Relaxed structures: amorphous N36C35Si29 at 2.783 g/cm³

A learned potential made each cell by melting and quenching, and DFT then relaxed it at 0 K.

A cell of the glass, at a fixed density (35 C, 36 N and 29 Si atoms), relaxed in r2SCAN+rVV10:
100
Lattice="10.124 0 0 0 10.124 0 0 0 10.124" pbc="T T T"
Si 1.108 1.412 0.065
N 1.561 4.842 0.115
N 8.722 5.007 0.259
N 9.037 7.756 0.329
Si 4.057 2.012 0.441
C 8.255 0.236 0.542
N 4.332 3.766 0.474
Si 10.047 3.995 0.515
N 6.079 5.942 0.841
N 5.072 8.824 1.121
C 7.742 1.13 1.197
Si 3.056 4.673 1.227
Si 7.491 5.223 1.536
C 7.344 2.322 1.636
N 2.124 8.746 1.592
N 3.405 6.322 1.668
Si 5.005 7.106 1.688
N 1.122 1.411 1.842
C 7.165 3.5 1.911
C 3.873 0.869 1.982
Si 9.308 7.437 2
C 4.891 9.848 2.106
N 0.001 3.913 2.237
N 0.642 6.587 2.328
Si 2.167 0.17 2.435
Si 2.179 7.275 2.515
N 2.674 3.601 2.562
N 8.36 6.138 2.698
N 9.38 8.913 2.844
Si 1.14 2.846 2.865
C 4.133 1.698 3.186
Si 9.888 5.379 3.18
C 3.752 3.005 3.341
C 5.469 9.824 3.332
C 5.417 7.349 3.483
C 5.969 8.595 3.939
C 4.661 3.87 4.035
C 9.253 9.304 3.978
C 5.11 0.991 4.094
N 1.943 0.143 4.215
C 6.189 1.991 4.327
C 5.927 3.329 4.309
N 2.236 7.49 4.261
C 4.373 5.168 4.419
C 5.386 6.255 4.364
N 0.803 2.724 4.561
C 7.566 1.778 4.66
C 8.17 3.113 4.814
C 7.061 3.958 4.933
N 0.233 5.33 4.88
C 7.844 0.531 5.167
Si 2.405 8.932 5.197
C 9.111 9.874 5.158
Si 1.213 1.316 5.325
C 6.47 8.626 5.255
C 3.234 5.192 5.374
Si 1.739 6.244 5.426
C 6.329 6.232 5.445
Si 9.711 3.757 5.485
C 6.983 5.052 5.838
Si 4.947 0.459 5.947
C 6.743 9.936 5.897
C 6.625 7.497 6.009
N 3.853 9.207 6.131
C 3.261 4.351 6.407
N 1.244 8.585 6.502
Si 10.012 9.559 6.781
N 1.923 1.342 6.866
C 0.38 1.204 7.037
C 1.913 7.381 7.147
N 4.75 1.601 7.268
N 9.168 3.851 7.268
N 3.215 3.744 7.449
Si 7.606 4.697 7.497
Si 3.618 8.165 7.501
Si 7.405 9.946 7.646
Si 3.111 2.035 7.828
Si 6.518 7.407 7.809
N 7.666 1.492 8.023
Si 9.311 2.302 8.034
N 8.88 9.1 8.003
C 4.799 6.814 8.072
N 7.673 6.263 8.299
Si 6.081 2.116 8.405
N 6.414 3.828 8.626
N 6.292 8.99 8.573
N 0.31 6.227 8.734
C 1.524 7.12 8.657
N 4.347 5.88 8.832
N 3.5 9.053 9.031
C 1.398 5.782 9.322
Si 8.864 6.388 9.442
N 2.666 1.839 9.516
N 10.03 2.552 9.667
Si 5.402 4.803 9.701
Si 9.285 9.282 9.696
Si 5.077 9.572 9.659
N 0.774 9.9 9.709
N 5.359 1.213 9.758
Si 2.036 8.719 9.896

A cell of the glass, at a fixed density (35 C, 36 N and 29 Si atoms), relaxed in r2SCAN+rVV10:
100
Lattice="10.124 0 0 0 10.124 0 0 0 10.124" pbc="T T T"
N 3.24 5.746 0.151
Si 6.539 7.499 0.248
Si 0.143 0.533 0.255
Si 7.443 1.507 0.291
N 9.171 1.884 0.324
N 6.553 3 0.307
N 0.761 7.24 0.335
N 5.258 8.701 0.325
N 1.516 1.522 0.373
N 8.144 8.109 0.449
Si 1.48 5.665 0.464
Si 4.875 2.781 0.713
Si 0.52 2.919 0.701
N 4.426 1.141 1.174
N 7.12 0.306 1.488
Si 5.419 9.927 1.499
Si 4.236 5.786 1.56
C 5.973 6.397 1.592
N 9.992 9.603 1.583
Si 1.144 8.373 1.656
Si 8.322 9.186 1.74
N 2.639 9.019 1.829
N 4.415 4.03 1.903
C 1.221 5.216 2.411
C 0.879 3.696 2.563
C 6.358 6.104 2.785
N 3.638 6.677 2.972
C 9.662 3.4 3.071
C 0.329 6.167 3.101
N 0.505 7.508 3.077
Si 3.548 8.478 3.105
N 5.182 9.181 3.066
C 4.482 3.565 3.213
C 6.909 2.978 3.336
C 8.793 4.43 3.333
N 8.043 8.452 3.27
C 7.853 1.901 3.535
C 9.264 2.107 3.452
C 7.443 4.253 3.483
C 5.513 2.763 3.657
Si 2.691 5.561 3.77
C 9.359 5.636 3.835
C 0.109 1.103 3.93
N 1.523 1.254 3.93
C 6.722 5.492 3.892
N 3.34 3.912 3.999
Si 6.639 9.158 3.992
Si 1.887 2.942 4.054
Si 9.547 8.42 4.193
C 7.282 0.793 4.302
C 9.681 0.069 4.684
N 2.802 8.934 4.684
C 8.723 6.226 4.902
Si 5.655 1.551 4.987
C 7.3 6.072 5.14
C 8.359 0.374 5.203
Si 2.51 0.462 5.217
N 2.277 6.086 5.349
N 9.402 7.327 5.482
N 3.997 1.284 5.596
N 1.448 3.158 5.791
C 6.256 8.83 5.771
Si 2.729 7.742 5.932
C 6.762 6.65 6.288
C 5.608 7.592 6.258
C 7.996 0.358 6.549
Si 1.823 4.791 6.481
C 0.797 2.081 6.624
N 1.478 0.866 6.693
C 5.902 1.978 6.729
C 4.512 2.025 6.768
C 4.336 7.686 6.835
C 6.652 9.793 6.761
Si 0.078 7.072 6.972
N 1.453 8.158 7.052
N 0.383 5.37 7.168
C 8.424 1.583 7.251
C 9.653 2.411 7.285
N 2.988 4.629 7.67
C 7.011 2.055 7.801
Si 3.978 3.281 8.011
Si 7.58 6.376 7.986
Si 1.555 9.629 7.997
C 6.141 9.863 8.125
Si 9.712 4.217 8.205
N 3.992 7.281 8.164
N 9.034 7.313 8.167
N 5.265 4.39 8.415
N 8.083 4.722 8.393
Si 4.065 5.663 8.691
C 6.714 0.853 8.779
Si 6.772 3.699 8.817
Si 4.608 8.847 8.851
N 3.105 9.893 8.876
N 6.329 6.732 8.966
N 0.204 9.569 9.069
N 3.748 2.594 9.525
Si 9.566 8.015 9.593
N 0.546 4.322 9.807
Si 3.129 1.083 10.084

A cell of the glass, at a fixed density (35 C, 36 N and 29 Si atoms), relaxed in r2SCAN+rVV10:
100
Lattice="10.124 0 0 0 10.124 0 0 0 10.124" pbc="T T T"
Si 4.887 5.258 0.154
C 8.113 9.548 0.355
C 5.862 0.348 0.489
C 0.358 8.988 0.479
N 2.966 10 0.627
N 0.134 3.556 0.693
C 4.169 3.689 0.821
C 2.687 3.517 0.857
N 6.311 5.768 0.895
C 6.84 9.533 0.938
N 3.718 6.32 0.999
C 9.152 8.86 0.972
Si 9.602 5.097 1.117
Si 4.317 0.343 1.535
Si 7.518 3.144 1.58
Si 1.589 9.746 1.638
Si 2.406 5.297 1.72
C 2.446 2.333 1.776
C 4.8 2.943 1.821
C 6.539 8.441 1.773
N 1.375 1.461 1.93
N 0.799 6.023 1.873
C 4.21 7.149 2.049
Si 0.015 2.535 2.095
N 8.257 4.686 2.14
C 8.923 7.997 2.054
N 8.555 1.842 2.168
N 6.021 2.827 2.242
C 5.138 8.227 2.224
C 7.589 7.613 2.289
C 3.685 2.022 2.442
Si 7.001 5.844 2.439
Si 0.401 7.439 2.879
N 1.745 8.627 2.971
C 4.595 9.386 3.083
N 2.922 5.01 3.337
N 0.292 3.518 3.499
Si 4.219 6.131 3.616
Si 8.143 0.944 3.695
N 5.893 5.492 3.729
C 5.439 0.25 3.857
C 3.654 1.902 3.934
N 9.447 10.09 4.049
Si 3.1 8.753 4.124
Si 1.775 4.11 4.285
N 6.728 10.025 4.273
C 4.937 1.459 4.355
N 9.992 7.362 4.588
N 7.842 2.308 4.695
C 2.492 2.431 4.7
Si 9.227 3.337 4.782
N 3.834 7.298 4.806
N 8.554 4.903 4.987
Si 9.195 8.815 5.021
Si 6.838 5.131 5.199
C 1.554 1.802 5.525
Si 6.301 2.268 5.507
N 1.27 5.14 5.631
Si 9.824 5.937 5.555
N 2.812 9.734 5.559
C 1.762 0.453 6.029
C 0.28 2.515 6.01
N 6.085 3.864 6.058
Si 6.605 9.65 6.064
N 6.54 6.488 6.166
Si 4.886 6.988 6.178
N 8.085 8.741 6.307
N 5.261 8.651 6.585
N 6.254 1.077 6.776
N 3.948 5.607 6.84
Si 3.749 9.276 7.002
Si 2.212 5.526 7.108
N 9.257 6.269 7.129
C 1.167 0.215 7.234
C 9.881 2.318 7.261
Si 7.76 7.218 7.286
Si 5.046 4.35 7.395
N 1.771 7.085 7.639
C 2.334 8.205 7.74
N 4.271 2.984 7.87
C 0.393 1.224 8.032
C 8.987 3.242 8.027
Si 5.122 1.595 8.076
N 3.96 0.341 8.176
Si 9.679 5.052 8.292
C 1.541 9.35 8.294
N 1.302 4.676 8.431
N 5.76 5.219 8.738
C 9.702 0.29 8.899
C 8.05 2.754 8.944
N 1.484 1.785 8.998
Si 2.617 0.484 9.176
C 7.57 1.396 9.231
C 0.422 9.358 9.236
C 8.47 0.404 9.526
C 6.191 1.226 9.581
Si 1.413 3.386 9.605
Si 7.244 5.255 9.677
N 8.945 5.706 9.73
N 7.471 3.51 9.951

A cell of the glass, at a fixed density (35 C, 36 N and 29 Si atoms), relaxed in r2SCAN+rVV10:
100
Lattice="10.124 0 0 0 10.124 0 0 0 10.124" pbc="T T T"
C 3.01 0.252 0.474
N 4.83 2.849 0.501
Si 1.478 3.859 0.455
Si 6.45 3.425 0.631
N 1.265 5.741 0.554
C 5.341 9.417 0.809
Si 8.259 6.391 0.938
C 1.687 0.446 1.024
C 3.854 9.419 1.046
N 8.88 4.721 1.236
N 1.27 1.746 1.315
Si 9.236 9.26 1.375
C 1.048 9.382 1.383
C 5.964 5.157 1.518
N 7.367 2.348 1.57
C 6.53 6.468 1.582
N 9.307 7.536 1.586
Si 0.732 6.775 1.834
C 1.863 8.259 1.817
C 3.296 8.383 1.878
C 6.245 9.083 1.941
Si 3.952 3.333 1.976
C 5.748 7.607 2.007
N 2.19 3.777 2.139
Si 8.292 3.504 2.21
C 4.765 4.961 2.214
C 4.328 7.37 2.249
C 4.025 6.048 2.701
N 8.84 0.042 2.931
Si 1.899 1.971 2.995
N 3.692 2.023 3.061
N 0.373 5.769 3.278
Si 7.092 10.099 3.302
Si 1.704 4.705 3.538
N 3.052 5.862 3.711
N 8.31 3.927 3.801
N 1.574 0.398 3.907
N 6.408 1.6 4.139
Si 10.03 0.068 4.248
Si 4.686 1.426 4.34
N 1.068 3.103 4.3
Si 9.087 5.441 4.262
N 7.833 6.58 4.622
N 4.32 9.868 4.669
Si 7.14 3.075 4.775
N 7.049 9.174 4.802
N 5.885 4.294 5.041
Si 2.646 9.672 5.007
N 9.839 8.679 5.123
C 0.244 2.731 5.343
Si 3.489 6.663 5.26
Si 8.229 8.107 5.393
N 9.774 1.496 5.464
Si 6.442 5.914 5.464
N 5.167 7.19 5.45
N 2.374 7.999 5.492
Si 5.528 8.966 5.569
N 4.056 2.294 5.717
C 9.774 5.095 5.902
Si 4.595 3.869 6.116
C 3.361 5.168 6.242
Si 0.794 7.813 6.21
C 8.135 2.921 6.449
C 9.68 3.699 6.433
C 8.687 1.524 6.463
N 2.329 0.286 6.552
C 0.416 6 6.568
Si 2.848 1.857 6.837
C 2.29 4.61 6.885
N 7.108 5.396 7.002
C 8.35 0.449 7.217
C 1.849 3.311 7.156
N 8.263 7.877 7.174
C 5.773 9.669 7.335
C 1.186 5.319 7.64
Si 6.897 3.78 7.672
N 5.172 3.589 7.771
C 0.579 3.829 7.809
N 0.72 8.637 7.834
C 7.06 0.129 7.898
Si 2.231 9.483 7.984
Si 7.651 6.574 8.063
Si 9.174 9.144 8.066
C 3.723 8.459 8.402
C 5.007 9.251 8.426
N 3.386 1.716 8.553
N 6.084 6.791 8.877
C 3.6 7.134 8.884
C 4.921 6.729 8.992
Si 4.135 3.219 9.117
C 2.962 0.672 9.196
N 0.175 3.54 9.215
Si 2.18 5.846 9.215
C 7.182 9.82 9.24
N 7.371 3.655 9.283
N 8.608 6.092 9.351
N 2.878 4.273 9.56
Si 8.883 4.383 9.669
C 5.821 9.466 9.656
N 8.515 9.53 9.75

A cell of the glass, at a fixed density (35 C, 36 N and 29 Si atoms), relaxed in r2SCAN+rVV10:
100
Lattice="10.124 0 0 0 10.124 0 0 0 10.124" pbc="T T T"
C 5.35 7.524 0.033
C 4.735 5.294 0.168
C 5.631 8.848 0.17
C 5.695 6.307 0.666
N 1.405 7.305 0.718
Si 0.562 5.68 0.834
Si 2.633 3.357 0.879
C 4.363 4.264 0.987
Si 2.941 0.198 1.244
C 7.803 5.21 1.283
C 6.877 0.568 1.355
C 6.851 6.264 1.44
N 3.243 1.88 1.472
Si 7.164 3.346 1.49
C 5.89 9.478 1.51
N 1.251 4.288 1.648
C 9.028 5.813 1.655
C 8.219 0.229 1.762
N 4.567 10.005 1.908
N 5.291 3.892 1.978
N 6.379 1.737 2.137
C 9.35 0.202 2.185
C 7.371 7.393 2.21
Si 1.894 7.896 2.266
C 8.714 7.046 2.439
Si 4.674 1.6 2.472
N 1.911 9.598 2.474
C 6.363 8.458 2.634
N 8.49 3.118 2.748
N 3.298 7.091 2.844
Si 0.115 3.564 2.879
N 1.128 2.16 3.13
Si 0.67 0.476 3.19
N 0.94 6.9 3.338
Si 4.794 7.648 3.401
C 9.72 6.856 3.488
Si 5.065 4.447 3.628
N 3.226 4.302 3.678
Si 2.515 5.877 3.915
N 5.498 6.14 3.994
N 4.061 1.83 4.109
Si 7.624 2.478 4.146
Si 2.55 2.685 4.133
Si 6.542 9.358 4.335
N 7.354 0.71 4.513
N 6.172 3.373 4.541
N 0.307 4.437 4.507
N 4.852 8.882 4.726
N 0.191 0.054 4.83
Si 9.559 5.873 5.085
Si 6.551 6.524 5.293
Si 8.812 0.68 5.427
N 8.892 2.382 5.458
Si 4.947 2.553 5.523
N 2.907 6.254 5.537
N 7.303 8.224 5.488
N 1.753 2.238 5.623
N 7.944 5.582 5.569
C 2.592 9.197 5.723
C 3.974 9.418 5.652
Si 0.275 3.194 5.796
Si 1.488 0.526 5.971
Si 1.923 7.513 6.211
N 4.126 3.745 6.329
N 0.235 6.922 6.267
Si 4.026 5.346 6.592
C 8.082 8.514 6.569
N 5.698 6.023 6.723
C 4.613 0.021 6.829
C 5.306 1.256 6.829
N 8.481 9.794 6.848
Si 7.203 5.263 7.157
N 0.285 3.932 7.329
N 0.844 0.677 7.544
Si 9.242 7.298 7.589
N 7.433 3.759 7.837
C 5.982 1.673 8.022
C 2.53 7.361 7.964
C 4.553 9.285 8.018
N 8.368 5.971 8.2
C 3.83 8.058 8.248
C 2.907 5.773 8.266
Si 9.545 10.098 8.267
Si 1.561 4.386 8.433
C 6.813 2.754 8.457
Si 9.154 4.366 8.595
N 9.961 8.454 8.687
C 6.049 0.733 9.107
Si 1.383 1.387 9.051
C 5.369 9.627 9.139
C 4.435 7.231 9.162
N 2.166 2.958 9.323
C 3.951 5.923 9.252
C 9.678 1.508 9.421
N 0.398 5.218 9.367
Si 1.429 8.305 9.405
C 8.904 2.614 9.563
C 7.41 2.433 9.81
N 2.083 9.998 9.851
C 6.896 1.105 10.093

A cell of the glass, at a fixed density (35 C, 36 N and 29 Si atoms), relaxed in r2SCAN+rVV10:
100
Lattice="10.124 0 0 0 10.124 0 0 0 10.124" pbc="T T T"
C 7.631 0.835 0.225
Si 1.327 5.913 0.177
N 7.221 4.605 0.328
C 8.727 8.555 0.281
C 6.191 1.352 0.4
Si 1.515 3.123 0.613
C 7.659 9.409 0.61
C 3.959 1.92 0.741
N 3.943 7.754 0.764
Si 5.686 7.393 0.923
N 9.911 2.993 1.035
Si 8.819 4.434 1.09
C 2.658 1.807 1.179
N 2.095 4.665 1.19
C 5.097 1.139 1.262
N 1.188 7.242 1.288
Si 1.925 0.176 1.369
Si 9.093 1.505 1.473
C 6.645 8.879 1.485
N 0.281 0.372 1.697
Si 9.613 7.493 1.741
Si 6.258 4.474 1.787
Si 2.698 7.72 1.988
N 6.088 6.163 2.081
N 9.248 5.754 2.233
N 7.55 3.575 2.442
C 5.198 0.52 2.577
N 4.606 4.027 2.719
Si 3.019 4.882 2.666
N 2.52 9.267 2.661
C 6.147 9.521 2.698
N 3.324 6.544 3.022
N 8.668 1.222 3.173
N 9.499 8.443 3.232
Si 9.886 10.123 3.307
Si 9.866 5.129 3.675
C 4.662 1.037 3.795
Si 8.042 2.689 3.82
Si 6.038 6.485 3.789
N 1.651 4.964 4.025
C 4.284 6.916 3.974
C 6.474 8.993 3.98
N 3.334 1.315 4.17
Si 2.525 9.869 4.245
Si 5.262 3.734 4.31
N 7.116 7.746 4.29
N 9.332 3.657 4.433
N 0.894 0.155 4.686
C 5.85 1.138 4.701
C 6.433 2.357 4.679
Si 8.85 7.793 4.695
N 6.156 5.11 4.867
N 9.562 6.257 4.921
C 6.386 9.95 5.078
C 1.687 5.391 5.307
N 3.912 3.64 5.447
N 3.319 8.983 5.529
Si 2.87 2.299 5.572
Si 3.812 7.324 5.648
C 0.351 5.692 5.89
Si 9.931 3.719 6.048
N 9.244 8.799 6.077
N 1.35 2.932 6.174
C 6.691 9.571 6.322
Si 0.38 9.913 6.312
C 2.701 5.631 6.391
C 3.877 4.619 6.48
Si 5.623 5.342 6.522
N 5.159 6.984 6.693
N 3.003 1.267 6.984
Si 3.091 9.672 7.106
C 0.534 6.278 7.218
C 8.701 3.06 7.335
C 6.932 8.95 7.435
N 1.5 9.126 7.395
C 1.837 6.18 7.614
Si 1.616 2.126 7.672
C 7.396 3.465 7.722
N 6.746 4.759 7.663
Si 8.665 8.282 7.661
C 0.143 1.062 7.892
C 9.385 6.595 7.869
Si 5.525 7.953 8.042
C 9.019 1.824 8.126
N 4.073 8.841 8.267
C 6.916 2.489 8.668
C 3.496 3.291 8.831
N 2.248 6.593 8.939
Si 0.733 9.689 8.855
C 7.962 1.535 8.988
N 2.128 3.17 9
C 9.01 5.95 9.003
Si 7.165 5.633 9.128
N 9.403 8.889 9.178
N 6.054 6.957 9.369
C 5.821 2.311 9.508
Si 3.049 8.137 9.463
C 4.426 2.725 9.69
N 9.851 5.286 9.88
N 2.024 9.484 9.962
